Relaxed surfaces of TlIn2O6H3 (Pmn21)

Miller indices refer to the conventional cell with roughly a = 9.9 Å, b = 5.3 Å, c = 4.6 Å. A slab's termination, or an adsorbate's site, needn't be the most stable one. Unless it was free, the lattice is the bulk crystal's, which may come from another functional.

A (010) slab (12 H, 8 In, 24 O and 4 Tl atoms), relaxed in r2SCAN+rVV10:
48
Lattice="4.6016 0 0 0 9.9528 0 0 0 23.8861" pbc="T T F"
O 1.063 1.729 7.063
O 1.067 4.976 7.124
O 1.063 8.224 7.063
H 1.964 1.707 7.478
H 1.996 4.976 7.463
H 1.964 8.245 7.478
Tl 0.016 0 8.035
In 0.068 3.329 8.076
In 0.068 6.623 8.076
O 3.384 4.976 8.509
O 3.33 1.732 8.571
O 3.33 8.221 8.571
O 1.097 3.261 9.913
O 1.097 6.691 9.913
O 1.138 0 9.957
In 2.348 1.651 10.497
Tl 2.35 4.976 10.486
In 2.348 8.302 10.497
H 4.483 0 10.763
H 4.478 3.255 10.798
H 4.478 6.697 10.798
O 3.596 0 11.292
O 3.632 3.244 11.379
O 3.632 6.709 11.379
O 1.332 1.732 12.507
O 1.332 8.22 12.507
O 1.295 4.976 12.595
H 2.178 1.721 13.088
H 2.182 4.976 13.123
H 2.178 8.232 13.088
Tl 0.049 0 13.4
In 0.047 3.325 13.389
In 0.047 6.627 13.389
O 3.439 4.976 13.93
O 3.398 1.715 13.973
O 3.398 8.238 13.973
O 1.03 3.245 15.315
O 1.03 6.708 15.315
O 1.083 0 15.377
In 2.369 1.647 15.81
In 2.369 8.306 15.81
Tl 2.317 4.976 15.851
H 4.297 0 16.423
H 4.265 3.269 16.408
H 4.265 6.684 16.408
O 3.367 0 16.762
O 3.364 3.247 16.824
O 3.364 6.706 16.824

A (100) slab (12 H, 8 In, 24 O and 4 Tl atoms), relaxed in r2SCAN+rVV10 with the first 24 atoms held:
48
Lattice="4.6016 0 0 0 5.3196 0 0 0 32.6463" pbc="T T F"
O 1.101 0.667 12.176
H 4.404 1.495 12.176
O 3.543 2.033 12.176
Tl 4.545 4.114 12.176
In 2.271 1.258 13.836
O 1.279 3.236 13.895
H 2.097 3.838 13.891
O 3.354 4.732 13.894
O 1.053 0.588 15.435
H 4.398 1.482 15.439
O 3.58 2.083 15.434
In 4.572 4.062 15.493
Tl 2.244 1.206 17.153
O 1.242 3.287 17.153
H 2.103 3.825 17.153
O 3.402 4.653 17.153
In 4.572 4.062 18.812
O 1.053 0.588 18.871
H 4.398 1.482 18.867
O 3.58 2.083 18.871
O 1.279 3.236 20.411
H 2.097 3.838 20.415
O 3.354 4.732 20.412
In 2.271 1.258 20.47
H 2.117 3.717 7.029
O 3.37 4.778 7.078
O 1.361 3.057 7.155
Tl 2.365 1.216 7.267
In 4.572 4.069 8.757
O 1.043 0.557 8.915
H 4.477 1.493 8.965
O 3.654 2.119 8.961
O 1.284 3.229 10.416
H 2.105 3.838 10.421
O 3.365 4.744 10.412
In 2.276 1.262 10.523
Tl 4.568 4.112 22.103
O 1.133 0.659 22.19
H 4.396 1.505 22.189
O 3.535 2.046 22.178
O 1.362 3.202 23.813
H 2.189 3.83 23.788
O 3.326 4.753 23.837
In 2.253 1.247 23.977
In 0.056 4.068 25.282
O 3.682 2.262 25.479
O 1.033 0.47 25.56
H 4.407 1.573 25.628

A (010) slab (18 H, 12 In, 36 O and 6 Tl atoms), relaxed in r2SCAN+rVV10 with the first 30 atoms held:
72
Lattice="4.6016 0 0 0 9.9528 0 0 0 29.2057" pbc="T T F"
O 3.543 0 11.316
O 3.58 3.258 11.366
O 3.58 6.695 11.366
O 1.279 1.718 12.52
O 1.279 8.234 12.52
O 1.242 4.976 12.57
H 2.097 1.714 13.121
H 2.103 4.976 13.108
H 2.097 8.239 13.121
In 4.572 3.317 13.345
In 4.572 6.636 13.345
Tl 4.545 0 13.397
O 3.402 4.976 13.936
O 3.354 1.718 14.015
O 3.354 8.235 14.015
O 1.053 3.259 15.191
O 1.053 6.694 15.191
O 1.101 0 15.27
Tl 2.244 4.976 15.809
In 2.271 1.659 15.86
In 2.271 8.293 15.86
H 4.404 0 16.098
H 4.398 3.262 16.085
H 4.398 6.691 16.085
O 3.543 0 16.635
O 3.58 3.258 16.686
O 3.58 6.695 16.686
O 1.279 1.718 17.839
O 1.279 8.234 17.839
O 1.242 4.976 17.89
O 0.997 1.726 7.07
O 0.992 4.976 7.122
O 0.997 8.227 7.07
H 1.896 1.705 7.49
H 1.923 4.976 7.454
H 1.896 8.248 7.49
Tl 4.552 0 8.05
In 4.599 3.327 8.076
In 4.599 6.626 8.076
O 3.315 4.976 8.505
O 3.263 1.73 8.586
O 3.263 8.223 8.586
O 1.033 3.256 9.91
O 1.033 6.697 9.91
O 1.075 0 9.97
In 2.284 1.65 10.518
Tl 2.281 4.976 10.475
In 2.284 8.303 10.518
H 4.428 0 10.779
H 4.426 3.261 10.779
H 4.426 6.691 10.779
H 2.125 1.715 18.427
H 2.127 4.976 18.427
H 2.125 8.238 18.427
Tl 4.582 0 18.731
In 4.585 3.326 18.688
In 4.585 6.627 18.688
O 3.376 4.976 19.236
O 3.334 1.721 19.296
O 3.334 8.232 19.296
O 0.962 3.247 20.62
O 0.962 6.706 20.62
O 1.014 0 20.701
In 2.298 1.65 21.13
In 2.298 8.303 21.13
Tl 2.251 4.976 21.156
H 4.196 3.272 21.716
H 4.196 6.681 21.716
H 4.224 0 21.752
O 3.293 0 22.083
O 3.298 3.251 22.136
O 3.298 6.702 22.136
